Relaxed structures: Pnma CaMnO3(001) on P-43m Cu3VS4(110)

1 cell of CaMnO3(001) on 1 of Cu3VS4(110), with [100] along [001]; the film is strained by +2.0% and +1.2% in the plane and −1.1% along its normal. The learned potential PET-MAD placed the film on the substrate, for up to three pairs of terminations. DFT then relaxed up to 6 Å on each side of the interface, with the rest of the substrate held and the rest of the film rigid, and the same atoms of each slab alone.

The interface (18 Ca, 18 Cu, 18 Mn, 54 O, 24 S and 6 V atoms), relaxed in r2SCAN+rVV10:
138
Lattice="5.3421 0 0 0 7.5549 0 0 0 60.48" pbc="T T F"
S 3.956 0.12 6.795
Cu 2.902 1.986 7.157
Cu 0 0.023 8.606
S 1.426 5.793 8.567
V 2.669 7.538 8.601
S 1.362 1.861 8.689
S 3.94 7.523 10.406
Cu 2.695 1.869 10.533
Cu 2.628 5.657 10.495
S 3.943 3.78 10.611
S 1.397 1.975 12.41
Cu 0 3.777 12.41
V 2.671 3.777 12.41
S 1.397 5.58 12.41
S 3.945 3.777 14.212
Cu 2.671 1.889 14.299
Cu 2.671 5.666 14.299
S 3.945 0 14.385
Cu 0 0 16.187
V 2.671 0 16.187
S 1.397 1.802 16.187
S 1.397 5.753 16.187
S 3.945 0 17.989
Cu 2.671 1.889 18.076
Cu 2.671 5.666 18.076
S 3.945 3.777 18.163
S 1.397 1.975 19.965
Cu 0 3.777 19.965
V 2.671 3.777 19.965
S 1.397 5.58 19.965
S 3.945 3.777 21.767
S 3.945 0 21.94
Cu 2.671 1.889 21.853
Cu 2.671 5.666 21.853
S 1.405 1.792 23.741
Cu 0.015 7.538 23.738
S 1.422 5.742 23.772
V 2.686 7.549 23.751
S 3.969 0.006 25.543
Cu 2.686 1.895 25.614
S 3.986 3.777 25.725
Cu 2.711 5.67 25.677
S 1.467 1.971 27.514
V 2.728 3.707 27.544
Cu 0.072 3.757 27.496
S 1.489 5.564 27.615
S 4.033 3.62 29.311
Cu 2.591 5.359 29.511
O 1.224 0.404 30.745
O 1.248 3.993 30.785
O 2.903 5.999 31.311
Ca 0.154 5.952 31.543
Ca 0.006 2.2 31.633
Mn 2.59 0.292 31.781
Mn 2.667 4.006 31.795
O 2.858 2.163 32.005
O 4.41 0.088 32.717
O 4.425 4.26 32.72
O 1.77 4.314 33.321
O 1.744 7.532 33.306
O 0.255 2.158 33.942
Mn 0.114 0.271 34.261
Mn 0.135 4.058 34.272
Ca 3.084 5.935 34.285
Ca 2.593 2.157 34.394
O 0.062 5.934 34.606
O 3.936 0.523 35.338
O 3.935 3.794 35.342
O 1.262 0.512 35.812
O 1.253 3.807 35.822
O 2.768 5.934 36.572
Ca 5.267 2.155 36.829
Mn 2.818 0.268 36.879
Mn 2.818 4.044 36.877
Ca 0.369 5.933 36.926
O 2.867 2.156 37.184
O 4.389 0.039 37.944
O 4.389 4.272 37.944
O 1.718 0.039 38.404
O 1.718 4.272 38.404
O 0.198 2.156 39.164
Ca 3.04 5.933 39.421
Mn 0.147 0.267 39.469
Ca 2.595 2.156 39.518
Mn 0.146 4.045 39.47
O 0.095 5.934 39.776
O 3.918 0.495 40.535
O 3.917 3.816 40.536
O 1.246 0.492 40.997
O 1.246 3.818 40.996
O 2.768 5.934 41.756
Ca 5.267 2.155 42.013
Mn 2.818 0.268 42.063
Mn 2.818 4.044 42.061
Ca 0.369 5.933 42.11
O 2.867 2.156 42.368
O 4.389 0.039 43.128
O 4.389 4.272 43.128
O 1.718 0.039 43.588
O 1.718 4.272 43.588
O 0.198 2.156 44.348
Ca 3.04 5.933 44.605
Mn 0.147 0.267 44.653
Ca 2.595 2.156 44.702
Mn 0.146 4.045 44.654
O 0.095 5.934 44.96
O 3.918 0.495 45.719
O 3.917 3.816 45.72
O 1.246 0.492 46.181
O 1.246 3.818 46.18
O 2.768 5.934 46.94
Mn 2.818 0.268 47.247
Ca 5.267 2.155 47.197
Mn 2.818 4.044 47.245
Ca 0.369 5.933 47.294
O 2.867 2.156 47.552
O 4.375 0.032 48.302
O 4.375 4.279 48.302
O 1.677 0.016 48.778
O 1.677 4.296 48.777
O 0.234 2.156 49.511
Ca 2.554 2.157 49.842
Ca 2.985 5.933 49.795
Mn 0.132 0.274 49.862
Mn 0.131 4.038 49.863
O 0.018 5.934 50.204
O 3.856 0.507 50.778
O 3.854 3.806 50.778
O 1.199 0.492 51.473
O 1.2 3.819 51.47
O 2.543 5.933 52.215
Mn 2.933 0.317 52.328
Mn 2.934 3.997 52.329
Ca 0.154 5.936 52.576
Ca 0.079 2.158 52.828
O 2.612 2.156 52.789
O 4.29 0.163 53.425
O 4.292 4.147 53.424

The strained slab of Pnma CaMnO3(001) alone (18 Ca, 18 Mn and 54 O atoms), relaxed in r2SCAN+rVV10:
90
Lattice="5.3421 0 0 0 7.5549 0 0 0 36" pbc="T T F"
O 1.453 0.085 6.804
O 1.456 3.679 6.805
Ca 0.465 5.66 7.623
O 3.052 5.661 7.581
Ca 0.253 1.878 7.724
Mn 2.827 3.785 7.835
Mn 2.825 7.535 7.835
O 3.129 1.879 7.939
O 4.664 3.935 8.745
O 4.665 7.381 8.748
O 1.997 3.961 9.393
O 1.997 7.354 9.393
O 0.453 1.883 10.022
Mn 0.331 3.768 10.31
Ca 3.297 5.66 10.28
Mn 0.331 7.547 10.311
Ca 2.823 1.882 10.392
O 0.29 5.66 10.606
O 4.14 0.237 11.37
O 4.138 3.528 11.368
O 1.456 0.225 11.868
O 1.455 3.54 11.87
O 2.97 5.66 12.6
Ca 0.126 1.882 12.857
Mn 3.02 3.771 12.905
Mn 3.02 7.55 12.906
Ca 0.571 5.66 12.954
O 3.069 1.883 13.212
O 4.591 3.999 13.971
O 4.591 7.321 13.972
O 1.92 3.998 14.431
O 1.92 7.321 14.432
O 0.4 1.883 15.192
Ca 3.242 5.66 15.449
Ca 2.797 1.882 15.546
Mn 0.348 3.772 15.498
Mn 0.349 7.549 15.497
O 0.297 5.66 15.804
O 4.12 0.222 16.563
O 4.119 3.542 16.564
O 1.448 0.219 17.025
O 1.448 3.545 17.024
O 2.97 5.66 17.784
Ca 0.126 1.882 18.041
Mn 3.02 3.771 18.089
Ca 0.571 5.66 18.138
Mn 3.02 7.55 18.09
O 3.069 1.883 18.396
O 4.591 3.999 19.155
O 4.591 7.321 19.156
O 1.92 3.998 19.616
O 1.92 7.321 19.616
O 0.4 1.883 20.376
Ca 3.242 5.66 20.633
Ca 2.797 1.882 20.73
Mn 0.348 3.772 20.682
Mn 0.349 7.549 20.681
O 0.297 5.66 20.988
O 4.12 0.222 21.747
O 4.119 3.542 21.748
O 1.448 0.219 22.209
O 1.448 3.545 22.208
O 2.97 5.66 22.968
Ca 0.126 1.882 23.225
Mn 3.02 3.771 23.273
Ca 0.571 5.66 23.322
Mn 3.02 7.55 23.274
O 3.069 1.883 23.58
O 4.577 4.006 24.33
O 4.577 7.314 24.33
O 1.879 4.022 24.805
O 1.879 7.298 24.806
O 0.436 1.883 25.539
Ca 3.187 5.659 25.823
Mn 0.333 0.001 25.89
Ca 2.756 1.884 25.87
Mn 0.333 3.765 25.891
O 0.22 5.66 26.232
O 4.057 0.234 26.806
O 4.056 3.533 26.805
O 1.401 0.218 27.5
O 1.401 3.546 27.498
O 2.745 5.66 28.243
Mn 3.135 0.043 28.356
Mn 3.136 3.724 28.356
Ca 0.356 5.663 28.604
O 2.813 1.883 28.817
Ca 0.281 1.885 28.855
O 4.494 3.873 29.452
O 4.492 7.445 29.452
